Relaxed surfaces of LaAc3O6 (P-3m1)

Miller indices refer to the conventional cell with roughly a = 8.1 Å, c = 6.3 Å. A slab's termination, or an adsorbate's site, needn't be the most stable one. Unless it was free, the lattice is the bulk crystal's, which may come from another functional.

A (02-21) slab (24 Ac, 8 La and 48 O atoms), relaxed in r2SCAN:
80
Lattice="8.0781 0 0 -4.0391 14.3782 0 0 0 26.959" pbc="T T F"
O 2.08 6.89 8.014
O 5.998 6.89 8.014
O 0 14.155 7.979
O 4.039 14.175 8.019
Ac 0 5.69 8.585
La 4.039 5.891 8.642
Ac -2.024 12.988 8.611
Ac 2.024 12.988 8.611
Ac 4.039 1.917 9.129
O 1.863 3.652 9.086
O 6.215 3.652 9.086
O 0 10.901 9.068
O 4.039 10.931 9.132
La 0 1.843 9.219
Ac -2.008 9.089 9.164
Ac 2.008 9.089 9.164
O 2.035 0.709 9.845
O 6.043 0.709 9.845
O 0 7.861 9.823
O 4.039 7.915 9.835
O 4.039 5.289 10.938
O 0 5.306 10.982
O -2.047 12.46 11.005
O 2.047 12.46 11.005
Ac 2.006 4.049 11.63
Ac 6.072 4.049 11.63
La 4.039 11.313 11.623
O 0 2.075 11.702
O 4.039 2.128 11.735
O -1.972 9.276 11.713
O 1.972 9.276 11.713
Ac 0 11.238 11.666
La 0 7.379 12.1
Ac 2.011 0.255 12.219
Ac 6.067 0.255 12.219
Ac 4.039 7.456 12.188
O 1.973 6.322 12.932
O 6.105 6.322 12.932
O 4.039 13.437 12.915
O 0 13.483 13.048
O 4.039 10.548 13.911
O 1.973 3.332 14.027
O 6.105 3.332 14.027
O 0 10.595 14.044
Ac -2.011 9.399 14.74
Ac 2.011 9.399 14.74
Ac 4.039 2.198 14.771
La 0 2.275 14.859
O 1.972 0.377 15.246
O 6.106 0.377 15.246
O 4.039 7.526 15.224
Ac 2.006 5.604 15.329
Ac 6.072 5.604 15.329
O 0 7.578 15.257
La 0 12.718 15.336
Ac 4.039 12.793 15.293
O 0 4.347 15.976
O 4.039 4.365 16.021
O -1.992 11.571 15.954
O 1.992 11.571 15.954
O 4.039 1.738 17.124
O 0 1.792 17.136
O -2.035 8.944 17.114
O 2.035 8.944 17.114
La 0 7.811 17.74
Ac 2.008 0.565 17.795
Ac 6.07 0.565 17.795
Ac 4.039 7.736 17.829
O 0 13.101 17.827
O 1.863 6.002 17.873
O 6.215 6.002 17.873
O 4.039 13.13 17.891
La 4.039 3.763 18.317
Ac -2.015 11.044 18.347
Ac 2.015 11.044 18.347
Ac 0 3.963 18.374
O 2.08 2.764 18.945
O 5.998 2.764 18.945
O 0 9.857 18.94
O 4.039 9.876 18.98

A (01-11) slab (18 Ac, 6 La and 36 O atoms), relaxed in r2SCAN:
60
Lattice="8.0781 0 0 -4.0391 9.4016 0 0 0 29.8208" pbc="T T F"
O 1.994 6.172 8.04
O -1.959 5.757 8.113
Ac 3.875 4.707 8.209
O 1.96 3.209 8.265
La 0.185 4.744 8.346
Ac -2.006 7.475 9.88
Ac 2.03 7.637 9.957
O 4.008 6.197 10.135
O 4.147 3.314 10.235
O 0.055 6.242 10.167
O -0.124 3.331 10.295
Ac 2.001 1.961 10.391
O 0.016 9.335 10.424
O 4.039 9.354 10.372
Ac 6.045 1.902 10.7
La 4.017 4.893 12.09
Ac 0.011 4.957 12.206
O 2.065 3.611 12.356
O -2.054 6.84 12.386
O 2.09 6.816 12.439
O 6 3.615 12.522
O 2.052 0.672 12.692
O 6.031 0.672 12.74
Ac 4.062 8.727 12.95
La -0.034 8.806 12.946
Ac 2.038 2.333 14.509
Ac 6.037 2.339 14.611
O 4.043 0.979 14.805
O -0.008 0.988 14.935
O 0.039 4.196 14.91
O 3.987 4.196 14.91
O -0.008 7.404 14.885
O 4.043 7.413 15.016
Ac -2.041 6.053 15.209
Ac 2.038 6.058 15.312
La 4.005 8.987 16.874
Ac 0.023 9.066 16.871
O -2.048 7.72 17.081
O 2.052 7.719 17.129
O 6 4.777 17.299
O 2.09 1.576 17.382
O 6.025 1.551 17.434
O 2.065 4.781 17.465
Ac 0.011 3.434 17.615
La 4.017 3.499 17.731
Ac -2.033 6.489 19.121
Ac 2.001 6.431 19.429
O 0 8.44 19.449
O 4.055 8.459 19.397
O -0.124 5.061 19.525
O 4.147 5.077 19.585
O 0.055 2.149 19.654
O 4.008 2.195 19.686
Ac 2.03 0.755 19.864
Ac 6.072 0.917 19.941
La 0.185 3.648 21.475
Ac 3.875 3.685 21.612
O 1.96 5.183 21.555
O 6.119 2.634 21.708
O 1.994 2.22 21.78

A (0001) slab (12 Ac, 4 La and 24 O atoms), relaxed in r2SCAN:
40
Lattice="8.0781 0 0 -4.0391 6.9959 0 0 0 26.6015" pbc="T T F"
O 4.039 2.332 7.782
O 0 2.442 8.084
O -1.925 5.775 8.084
O 1.925 5.775 8.084
Ac 2.078 1.199 8.606
Ac 6.001 1.199 8.606
Ac 4.039 4.597 8.606
La 0 4.664 8.638
O 0 0 10.214
O 4.039 0.207 10.161
O 2.199 3.394 10.161
O 5.879 3.394 10.161
Ac 0 2.308 11.67
Ac -2.04 5.842 11.67
Ac 2.04 5.842 11.67
La 4.039 2.332 11.778
O 0 4.664 12.268
O 2.049 1.183 12.431
O 6.029 1.183 12.431
O 4.039 4.63 12.431
O 0 2.366 14.171
O -1.99 5.813 14.171
O 1.99 5.813 14.171
O 4.039 2.332 14.334
La 0 4.664 14.823
Ac 1.999 1.154 14.932
Ac 6.079 1.154 14.932
Ac 4.039 4.688 14.932
O 0 0 16.388
O -1.84 3.602 16.44
O 1.84 3.602 16.44
O 0 6.789 16.44
La 4.039 2.332 17.963
Ac 0 2.399 17.996
Ac -1.962 5.796 17.996
Ac 1.962 5.796 17.996
O 2.114 1.221 18.517
O 5.964 1.221 18.517
O 4.039 4.554 18.517
O 0 4.664 18.82

A (10-10) slab (24 Ac, 8 La and 48 O atoms), relaxed in r2SCAN:
80
Lattice="8.0781 0 0 0 12.5614 0 0 0 29.7918" pbc="T T F"
O 6.171 5.944 8.464
O 1.907 12.225 8.464
O 4.142 2.292 9.019
O 3.936 8.572 9.019
O 7.964 2.375 9.117
Ac 4.228 4.684 9.052
O 0.115 8.655 9.117
Ac 3.85 10.965 9.052
La 7.882 4.668 9.26
La 0.197 10.949 9.26
Ac 2.011 1.608 9.984
O 2.029 4.398 10.012
Ac 6.067 7.889 9.984
O 6.049 10.678 10.012
Ac 6.051 1.492 10.257
Ac 2.027 7.773 10.257
O 5.996 3.899 10.405
O 2.082 10.18 10.405
O 7.974 6.129 11.357
O 4.127 6.211 11.356
O 0.104 12.41 11.357
O 3.951 12.492 11.356
O 1.991 2.316 12.434
O 6.087 8.597 12.434
Ac 2.03 4.805 12.512
Ac 6.048 11.086 12.512
O 6.125 2.068 12.622
Ac 6.072 4.776 12.641
O 1.953 8.349 12.622
Ac 2.006 11.057 12.641
Ac 3.978 1.538 13.711
La 0.106 1.639 13.706
O 0.059 4.027 13.746
Ac 4.1 7.819 13.711
La 7.972 7.92 13.706
O 8.019 10.308 13.746
O 4.015 4.043 13.791
O 4.063 10.324 13.791
O 1.939 0.121 14.776
O 6.139 6.402 14.776
O 2.1 6.16 15.015
O 5.978 12.441 15.015
O 0.024 2.238 16.001
O 3.98 2.253 16.046
O 4.098 8.534 16.046
O 8.054 8.518 16.001
La 3.933 4.642 16.086
Ac 0.061 4.743 16.081
La 4.145 10.923 16.086
Ac 8.017 11.023 16.081
Ac 6.045 1.505 17.151
O 5.992 4.213 17.17
Ac 2.033 7.785 17.151
O 2.086 10.494 17.17
Ac 2.009 1.475 17.28
Ac 6.069 7.756 17.28
O 2.048 3.965 17.358
O 6.03 10.246 17.358
O 7.99 0.07 18.436
O 4.143 0.151 18.435
O 0.088 6.351 18.436
O 3.935 6.432 18.435
O 6.121 2.382 19.386
O 1.957 8.662 19.386
Ac 6.066 4.788 19.535
Ac 2.012 11.069 19.535
O 2.01 1.883 19.779
Ac 2.028 4.673 19.808
O 6.068 8.164 19.779
Ac 6.05 10.954 19.808
La 4.236 1.613 20.531
La 3.842 7.893 20.531
Ac 7.889 1.597 20.74
O 4.154 3.906 20.675
Ac 0.189 7.877 20.74
O 3.924 10.187 20.675
O 7.975 3.989 20.773
O 0.103 10.27 20.773
O 5.946 0.336 21.328
O 2.132 6.617 21.328

A (02-21) slab (36 Ac, 12 La and 72 O atoms), relaxed in r2SCAN with the first 40 atoms held:
120
Lattice="8.0781 0 0 -4.0391 14.3782 0 0 0 33.0709" pbc="T T F"
O 4.039 10.673 14.012
O 1.978 3.449 14.074
O 6.1 3.449 14.074
O 0 10.68 14.07
Ac 4.039 2.276 14.744
Ac -2.007 9.475 14.726
Ac 2.007 9.475 14.726
La 0 2.365 14.778
O 2.02 0.381 15.007
O 6.059 0.381 15.007
O 0 7.57 15.007
O 4.039 7.57 15.007
La 0 12.775 15.237
Ac 2.007 5.666 15.289
Ac 6.071 5.666 15.289
Ac 4.039 12.865 15.271
O 0 4.461 15.945
O -1.978 11.691 15.941
O 1.978 11.691 15.941
O 4.039 4.468 16.003
O 0 1.782 17.068
O 4.039 1.789 17.126
O -1.978 8.936 17.13
O 1.978 8.936 17.13
Ac 2.032 0.584 17.782
Ac 6.046 0.584 17.782
Ac 4.039 7.763 17.8
La 0 7.852 17.834
O 2.02 5.868 18.063
O 6.059 5.868 18.063
O 0 13.057 18.063
O 4.039 13.057 18.063
La 4.039 3.884 18.293
Ac 0 3.974 18.327
Ac -2.007 11.153 18.345
Ac 2.007 11.153 18.345
O 2.061 2.8 18.997
O 6.018 2.8 18.997
O 0 9.948 19.001
O 4.039 9.955 19.059
O 2.072 6.917 8.026
O 6.006 6.917 8.026
O 0 14.173 7.982
O 4.039 14.191 8.017
Ac 0 5.704 8.604
La 4.039 5.909 8.633
Ac -2.026 12.994 8.608
Ac 2.026 12.994 8.608
O 0 10.91 9.049
Ac 4.039 1.916 9.132
O 1.841 3.656 9.069
O 6.237 3.656 9.069
O 4.039 10.922 9.121
La 0 1.847 9.219
Ac -2.01 9.094 9.188
Ac 2.01 9.094 9.188
O 2.034 0.727 9.846
O 6.045 0.727 9.846
O 4.039 7.923 9.836
O 0 7.893 9.879
O 4.039 5.262 10.897
O 0 5.292 10.986
O -2.053 12.436 10.98
O 2.053 12.436 10.98
Ac 2.009 4.039 11.617
Ac 6.069 4.039 11.617
Ac 0 11.223 11.64
La 4.039 11.299 11.637
O 0 2.097 11.801
O 4.039 2.133 11.811
O -2.015 9.303 11.803
O 2.015 9.303 11.803
Ac 2.012 0.226 12.236
Ac 6.066 0.226 12.236
La 0 7.344 12.168
Ac 4.039 7.43 12.207
O 1.985 6.263 12.892
O 6.093 6.263 12.892
O 4.039 13.398 12.889
O 0 13.407 12.964
O 0 7.221 20.107
O 4.039 7.23 20.182
O -1.985 14.365 20.179
O 1.985 14.365 20.179
Ac 2.027 6.023 20.835
Ac 6.051 6.023 20.835
Ac 4.039 13.197 20.864
La 0 13.284 20.903
O 0 4.116 21.26
O 4.039 4.152 21.27
O -2.015 11.325 21.268
O 2.015 11.325 21.268
La 4.039 9.329 21.434
Ac 0 9.405 21.43
Ac 2.03 2.21 21.454
Ac 6.048 2.21 21.454
O 4.039 0.957 22.085
O -2.053 8.192 22.091
O 2.053 8.192 22.091
O 0 0.988 22.174
O 2.005 5.522 23.225
O 6.073 5.522 23.225
O 0 12.735 23.192
O 4.039 12.705 23.234
Ac 0 4.333 23.939
La 4.039 4.402 23.852
O 4.039 9.705 23.95
Ac -2.01 11.534 23.883
Ac 2.01 11.534 23.883
O 2.198 2.593 24.002
O 5.88 2.593 24.002
O 0 9.718 24.022
La 0 0.341 24.438
Ac 4.039 0.545 24.466
Ac -2.026 7.634 24.463
Ac 2.026 7.634 24.463
O -2.072 13.711 25.045
O 2.072 13.711 25.045
O 4.039 6.437 25.054
O 0 6.454 25.089
